Relaxed structures from a DFT study of the Σ15 (5-12)[11-2] symmetric tilt grain boundary in fcc Ag

They can include metastable forms and reference structures, such as a clean host or a free molecule. Learned potentials proposed many of the starting structures, and made any amorphous part.

One form of the boundary (Ag68), relaxed in r2SCAN:
68
Lattice="5.0276 0 0 0 9.1792 0 0 0 26.0143" pbc="T T T"
Ag 3.781 7.359 0.23
Ag 2.961 0.945 0.591
Ag 2.067 3.645 0.986
Ag 1.247 6.41 1.348
Ag 0.445 0.035 1.722
Ag 4.594 2.765 2.135
Ag 3.756 5.471 2.451
Ag 2.95 8.283 2.798
Ag 2.088 1.869 3.28
Ag 1.232 4.577 3.656
Ag 0.45 7.318 3.916
Ag 4.57 0.936 4.319
Ag 3.716 3.743 4.906
Ag 3.041 6.458 4.987
Ag 2.017 9.077 5.429
Ag 1.123 2.737 5.911
Ag 0.783 5.593 6.333
Ag 4.618 8.323 6.502
Ag 3.452 1.65 6.866
Ag 3.452 6.24 7.718
Ag 4.618 3.733 8.082
Ag 0.783 1.004 8.251
Ag 1.123 7.327 8.674
Ag 2.017 4.487 9.155
Ag 3.041 1.869 9.597
Ag 3.716 8.333 9.678
Ag 4.57 5.526 10.266
Ag 0.45 2.729 10.668
Ag 1.232 9.167 10.928
Ag 2.088 6.458 11.304
Ag 2.95 3.694 11.786
Ag 3.756 0.881 12.133
Ag 4.594 7.355 12.449
Ag 0.445 4.625 12.862
Ag 1.247 1.82 13.237
Ag 2.067 8.234 13.598
Ag 2.961 5.535 13.994
Ag 3.781 2.77 14.355
Ag 4.583 9.144 14.729
Ag 0.434 6.414 15.143
Ag 1.272 3.709 15.458
Ag 2.078 0.896 15.805
Ag 2.939 7.31 16.287
Ag 3.796 4.602 16.664
Ag 4.578 1.861 16.923
Ag 0.458 8.243 17.326
Ag 1.312 5.436 17.913
Ag 1.987 2.721 17.994
Ag 3.011 0.102 18.436
Ag 3.905 6.442 18.918
Ag 4.244 3.586 19.341
Ag 0.41 0.856 19.51
Ag 1.575 7.529 19.873
Ag 1.575 2.94 20.725
Ag 0.41 5.446 21.089
Ag 4.244 8.176 21.258
Ag 3.905 1.852 21.681
Ag 3.011 4.692 22.162
Ag 1.987 7.311 22.604
Ag 1.312 0.847 22.685
Ag 0.458 3.653 23.273
Ag 4.578 6.451 23.675
Ag 3.796 0.012 23.935
Ag 2.939 2.721 24.312
Ag 2.078 5.485 24.793
Ag 1.272 8.298 25.141
Ag 0.434 1.824 25.456
Ag 4.583 4.554 25.869

One form of the boundary (Ag66), relaxed in r2SCAN:
66
Lattice="5.0276 0 0 0 9.1792 0 0 0 25.4247" pbc="T T T"
Ag 3.811 7.826 0.261
Ag 2.927 1.412 0.609
Ag 2.039 4.058 1.022
Ag 1.314 6.863 1.247
Ag 0.442 0.584 1.689
Ag 4.508 3.142 2.293
Ag 3.74 5.909 2.443
Ag 2.951 8.881 2.859
Ag 1.992 2.277 3.481
Ag 1.214 5.042 3.538
Ag 0.406 7.843 3.609
Ag 4.528 1.272 4.906
Ag 3.753 4.15 4.906
Ag 2.9 6.976 4.906
Ag 0.406 7.843 6.203
Ag 1.992 2.277 6.33
Ag 1.214 5.042 6.273
Ag 2.951 8.881 6.952
Ag 3.74 5.909 7.369
Ag 4.508 3.142 7.519
Ag 0.442 0.584 8.123
Ag 1.314 6.863 8.565
Ag 2.039 4.058 8.789
Ag 2.927 1.412 9.203
Ag 3.811 7.826 9.551
Ag 4.595 5.009 9.922
Ag 0.384 2.315 10.357
Ag 1.273 8.736 10.715
Ag 2.128 5.948 11.082
Ag 2.9 3.231 11.441
Ag 3.755 0.443 11.809
Ag 4.643 6.865 12.166
Ag 0.433 4.17 12.602
Ag 1.216 1.354 12.973
Ag 2.101 7.767 13.321
Ag 2.989 5.122 13.734
Ag 3.714 2.316 13.959
Ag 4.585 8.595 14.401
Ag 0.519 6.037 15.005
Ag 1.288 3.27 15.155
Ag 2.077 0.298 15.571
Ag 3.035 6.903 16.194
Ag 4.622 1.336 16.321
Ag 3.813 4.137 16.25
Ag 2.128 2.203 17.618
Ag 1.274 5.029 17.618
Ag 0.499 7.907 17.618
Ag 4.622 1.336 18.915
Ag 3.813 4.137 18.986
Ag 3.035 6.903 19.042
Ag 2.077 0.298 19.665
Ag 1.288 3.27 20.081
Ag 0.519 6.037 20.231
Ag 4.585 8.595 20.835
Ag 3.714 2.316 21.277
Ag 2.989 5.122 21.502
Ag 2.101 7.767 21.915
Ag 1.216 1.354 22.263
Ag 0.433 4.17 22.634
Ag 4.643 6.865 23.07
Ag 3.755 0.443 23.427
Ag 2.9 3.231 23.795
Ag 2.128 5.948 24.154
Ag 1.273 8.736 24.521
Ag 0.384 2.315 24.879
Ag 4.595 5.009 25.314

One form of the boundary (Ag66), relaxed in r2SCAN:
66
Lattice="5.0276 0 0 0 9.1792 0 0 0 25.2633" pbc="T T T"
Ag 3.958 0.1 0.052
Ag 3.117 2.888 0.399
Ag 2.341 5.653 0.804
Ag 1.478 8.405 1.184
Ag 0.604 1.955 1.527
Ag 4.823 4.706 1.922
Ag 4.006 7.499 2.324
Ag 3.129 1.066 2.672
Ag 2.277 3.77 3.041
Ag 1.502 6.563 3.411
Ag 0.637 0.175 3.808
Ag 4.78 2.852 4.194
Ag 3.999 5.603 4.466
Ag 3.162 8.489 4.933
Ag 2.276 1.964 5.411
Ag 1.446 4.651 5.642
Ag 0.632 7.479 5.942
Ag 4.786 1.153 6.571
Ag 3.992 3.836 6.823
Ag 3.094 6.533 6.909
Ag 2.177 0.108 7.709
Ag 1.66 2.849 8.181
Ag 0.778 5.578 8.247
Ag 4.637 8.253 8.392
Ag 4.246 3.489 9.596
Ag 3.366 6.149 9.573
Ag 0.394 0.994 10.038
Ag 1.031 7.266 10.532
Ag 1.727 4.321 10.768
Ag 2.791 1.698 11.149
Ag 3.588 8.212 11.492
Ag 4.38 5.334 11.987
Ag 0.179 2.604 12.349
Ag 1.069 9.079 12.684
Ag 1.91 6.291 13.03
Ag 2.686 3.526 13.436
Ag 3.55 0.774 13.816
Ag 4.423 7.224 14.159
Ag 0.205 4.473 14.554
Ag 1.022 1.681 14.956
Ag 1.898 8.114 15.304
Ag 2.75 5.409 15.673
Ag 3.526 2.616 16.042
Ag 4.39 9.004 16.439
Ag 0.247 6.327 16.825
Ag 1.029 3.576 17.097
Ag 1.866 0.69 17.564
Ag 2.751 7.215 18.042
Ag 3.582 4.528 18.274
Ag 4.396 1.7 18.574
Ag 0.242 8.027 19.203
Ag 1.933 2.646 19.541
Ag 1.036 5.343 19.455
Ag 2.85 9.071 20.341
Ag 3.367 6.33 20.813
Ag 4.25 3.602 20.878
Ag 0.39 0.926 21.024
Ag 1.662 3.031 22.205
Ag 0.782 5.69 22.227
Ag 4.633 8.185 22.67
Ag 3.997 1.913 23.163
Ag 3.301 4.859 23.4
Ag 2.236 7.481 23.781
Ag 1.439 0.968 24.124
Ag 0.647 3.845 24.619
Ag 4.849 6.576 24.981

One form of the boundary (Ag134), relaxed in r2SCAN:
134
Lattice="10.0553 0 0 5.0276 9.1792 0 0 0 25.6933" pbc="T T T"
Ag 7.943 2.308 0.214
Ag 2.889 2.307 0.302
Ag 7.103 5.009 0.668
Ag 12.127 5.016 0.658
Ag 11.355 7.799 0.954
Ag 6.318 7.816 1.082
Ag 5.446 1.432 1.358
Ag 10.477 1.398 1.422
Ag 9.604 4.048 1.803
Ag 4.53 4.108 1.781
Ag 8.836 6.819 2.031
Ag 3.792 6.891 2.052
Ag 7.982 0.563 2.445
Ag 2.961 0.568 2.567
Ag 7.105 3.169 3.002
Ag 1.981 3.144 3.12
Ag 11.276 5.907 3.235
Ag 6.203 5.856 3.256
Ag 10.514 8.749 3.452
Ag 5.438 8.843 3.654
Ag 4.633 2.46 4.086
Ag 9.497 2.247 4.303
Ag 8.776 5.002 4.37
Ag 3.68 5.085 4.375
Ag 7.87 7.698 4.423
Ag 12.958 7.879 4.45
Ag 4.342 0.394 5.756
Ag 1.724 1.26 5.756
Ag 7.078 1.32 5.756
Ag 11.275 4.144 5.756
Ag 6.296 4.166 5.756
Ag 10.474 6.94 5.756
Ag 5.364 6.973 5.756
Ag 8.776 5.002 7.141
Ag 3.68 5.085 7.136
Ag 7.87 7.698 7.088
Ag 12.958 7.879 7.061
Ag 9.497 2.247 7.208
Ag 4.633 2.46 7.425
Ag 5.438 8.843 7.858
Ag 10.514 8.749 8.059
Ag 6.203 5.856 8.255
Ag 11.276 5.907 8.276
Ag 1.981 3.144 8.392
Ag 7.105 3.169 8.509
Ag 2.961 0.568 8.944
Ag 7.982 0.563 9.066
Ag 8.836 6.819 9.481
Ag 3.792 6.891 9.459
Ag 9.604 4.048 9.708
Ag 4.53 4.108 9.73
Ag 10.477 1.398 10.089
Ag 5.446 1.432 10.153
Ag 6.318 7.816 10.429
Ag 11.355 7.799 10.557
Ag 7.103 5.009 10.843
Ag 12.127 5.016 10.854
Ag 2.889 2.307 11.209
Ag 7.943 2.308 11.297
Ag 8.806 8.732 11.59
Ag 13.845 8.741 11.656
Ag 9.666 5.927 12.005
Ag 4.625 5.976 11.995
Ag 10.458 3.203 12.363
Ag 5.417 3.252 12.353
Ag 1.238 0.439 12.702
Ag 6.277 0.447 12.768
Ag 7.139 6.872 13.06
Ag 12.193 6.872 13.149
Ag 2.956 4.163 13.504
Ag 7.98 4.17 13.515
Ag 3.728 1.381 13.801
Ag 8.765 1.363 13.929
Ag 9.637 7.747 14.205
Ag 4.606 7.781 14.269
Ag 5.479 5.132 14.65
Ag 10.552 5.071 14.628
Ag 11.291 2.288 14.899
Ag 6.247 2.36 14.877
Ag 7.101 8.616 15.292
Ag 12.122 8.611 15.414
Ag 7.978 6.01 15.849
Ag 13.102 6.035 15.966
Ag 3.807 3.272 16.082
Ag 8.88 3.323 16.103
Ag 4.569 0.431 16.298
Ag 9.645 0.336 16.5
Ag 10.45 6.719 16.933
Ag 5.586 6.932 17.149
Ag 11.403 4.094 17.222
Ag 6.307 4.177 17.217
Ag 2.125 1.3 17.297
Ag 7.213 1.481 17.27
Ag 4.609 2.239 18.602
Ag 9.718 2.207 18.602
Ag 3.808 5.035 18.602
Ag 8.787 5.013 18.602
Ag 8.005 7.859 18.602
Ag 13.358 7.92 18.602
Ag 10.741 8.785 18.602
Ag 2.125 1.3 19.907
Ag 7.213 1.481 19.935
Ag 11.403 4.094 19.982
Ag 6.307 4.177 19.988
Ag 5.586 6.932 20.055
Ag 10.45 6.719 20.271
Ag 9.645 0.336 20.704
Ag 4.569 0.431 20.906
Ag 3.807 3.272 21.123
Ag 8.88 3.323 21.102
Ag 13.102 6.035 21.238
Ag 7.978 6.01 21.356
Ag 12.122 8.611 21.791
Ag 7.101 8.616 21.912
Ag 11.291 2.288 22.306
Ag 6.247 2.36 22.327
Ag 5.479 5.132 22.554
Ag 10.552 5.071 22.577
Ag 4.606 7.781 22.935
Ag 9.637 7.747 23
Ag 8.765 1.363 23.275
Ag 3.728 1.381 23.404
Ag 2.956 4.163 23.7
Ag 7.98 4.17 23.69
Ag 7.139 6.872 24.144
Ag 12.193 6.872 24.056
Ag 6.277 0.447 24.436
Ag 1.238 0.439 24.503
Ag 10.458 3.203 24.842
Ag 5.417 3.252 24.851
Ag 9.666 5.927 25.2
Ag 4.625 5.976 25.209
Ag 13.845 8.741 25.548
Ag 8.806 8.732 25.615

The cleaved cell (Ag66), relaxed in r2SCAN:
66
Lattice="5.0276 0 0 0 9.1792 0 0 0 38.4247" pbc="T T F"
Ag 0.473 7.774 6.972
Ag 1.275 5.043 7.301
Ag 2.103 2.303 7.639
Ag 2.969 8.743 7.924
Ag 3.777 5.964 8.266
Ag 4.604 3.211 8.632
Ag 0.427 0.496 9.022
Ag 1.302 6.895 9.466
Ag 2.129 4.125 9.816
Ag 2.957 1.372 10.19
Ag 3.8 7.801 10.568
Ag 4.629 5.042 10.942
Ag 0.413 2.297 11.33
Ag 1.255 8.727 11.69
Ag 2.116 5.968 12.063
Ag 2.915 3.228 12.435
Ag 3.744 0.444 12.813
Ag 4.635 6.868 13.2
Ag 0.439 4.163 13.607
Ag 1.207 1.351 13.969
Ag 2.087 7.772 14.333
Ag 2.977 5.12 14.734
Ag 3.705 2.319 14.968
Ag 4.569 8.609 15.42
Ag 0.507 6.039 16.026
Ag 1.274 3.27 16.173
Ag 2.052 0.318 16.588
Ag 3.017 6.913 17.21
Ag 3.789 4.147 17.271
Ag 4.591 1.35 17.352
Ag 2.092 2.212 18.654
Ag 1.253 5.04 18.652
Ag 0.492 7.929 18.667
Ag 4.589 1.346 19.95
Ag 3.792 4.149 20.015
Ag 3.02 6.924 20.064
Ag 2.049 0.324 20.723
Ag 1.266 3.279 21.129
Ag 0.501 6.05 21.266
Ag 4.557 8.613 21.884
Ag 3.697 2.329 22.328
Ag 2.975 5.132 22.547
Ag 2.072 7.78 22.966
Ag 1.193 1.366 23.333
Ag 0.426 4.179 23.697
Ag 4.615 6.876 24.108
Ag 3.723 0.453 24.488
Ag 2.898 3.239 24.859
Ag 2.098 5.978 25.218
Ag 1.229 8.73 25.598
Ag 0.389 2.305 25.96
Ag 4.605 5.056 26.356
Ag 3.755 7.817 26.736
Ag 2.908 1.386 27.112
Ag 2.083 4.138 27.487
Ag 1.264 6.896 27.853
Ag 0.422 0.462 28.229
Ag 4.618 3.219 28.596
Ag 3.792 5.986 28.955
Ag 2.917 8.766 29.406
Ag 2.063 2.305 29.794
Ag 1.237 5.057 30.159
Ag 0.43 7.837 30.496
Ag 4.593 1.398 30.776
Ag 3.762 4.134 31.118
Ag 2.962 6.862 31.452

The cleaved cell (Ag66), relaxed in r2SCAN:
66
Lattice="5.0276 0 0 0 9.1792 0 0 0 38.4247" pbc="T T F"
Ag 3.803 4.115 6.664
Ag 4.605 1.386 6.991
Ag 0.402 7.831 7.329
Ag 1.273 5.087 7.61
Ag 2.076 2.308 7.945
Ag 2.902 8.737 8.309
Ag 3.762 6.018 8.702
Ag 4.633 3.239 9.156
Ag 0.425 0.474 9.506
Ag 1.269 6.892 9.866
Ag 2.108 4.151 10.246
Ag 2.915 1.393 10.619
Ag 3.755 7.815 10.982
Ag 4.613 5.071 11.374
Ag 0.395 2.315 11.758
Ag 1.228 8.731 12.118
Ag 2.098 5.988 12.498
Ag 2.906 3.251 12.867
Ag 3.726 0.456 13.234
Ag 4.616 6.883 13.614
Ag 0.431 4.182 14.029
Ag 1.195 1.372 14.379
Ag 2.072 7.79 14.75
Ag 2.974 5.139 15.163
Ag 3.698 2.334 15.386
Ag 4.56 8.619 15.833
Ag 0.499 6.054 16.442
Ag 1.272 3.282 16.59
Ag 2.048 0.33 16.997
Ag 3.011 6.925 17.627
Ag 3.793 4.154 17.691
Ag 4.59 1.354 17.761
Ag 2.093 2.218 19.062
Ag 1.254 5.043 19.058
Ag 0.484 7.923 19.054
Ag 4.596 1.355 20.357
Ag 3.796 4.147 20.43
Ag 3.024 6.917 20.478
Ag 2.058 0.316 21.119
Ag 1.276 3.273 21.539
Ag 0.512 6.041 21.674
Ag 4.572 8.605 22.273
Ag 3.706 2.321 22.736
Ag 2.982 5.117 22.961
Ag 2.092 7.765 23.368
Ag 1.208 1.349 23.724
Ag 0.438 4.165 24.099
Ag 4.64 6.867 24.497
Ag 3.743 0.438 24.884
Ag 2.908 3.216 25.267
Ag 2.121 5.96 25.627
Ag 1.255 8.728 25.997
Ag 0.406 2.285 26.356
Ag 4.621 5.03 26.749
Ag 3.793 7.8 27.127
Ag 2.95 1.361 27.51
Ag 2.102 4.118 27.875
Ag 1.286 6.896 28.217
Ag 0.422 0.47 28.673
Ag 4.604 3.185 29.054
Ag 3.805 5.908 29.354
Ag 2.955 8.779 29.769
Ag 2.091 2.306 30.05
Ag 1.272 5.019 30.441
Ag 0.427 7.752 30.801
Ag 2.928 6.87 31.761
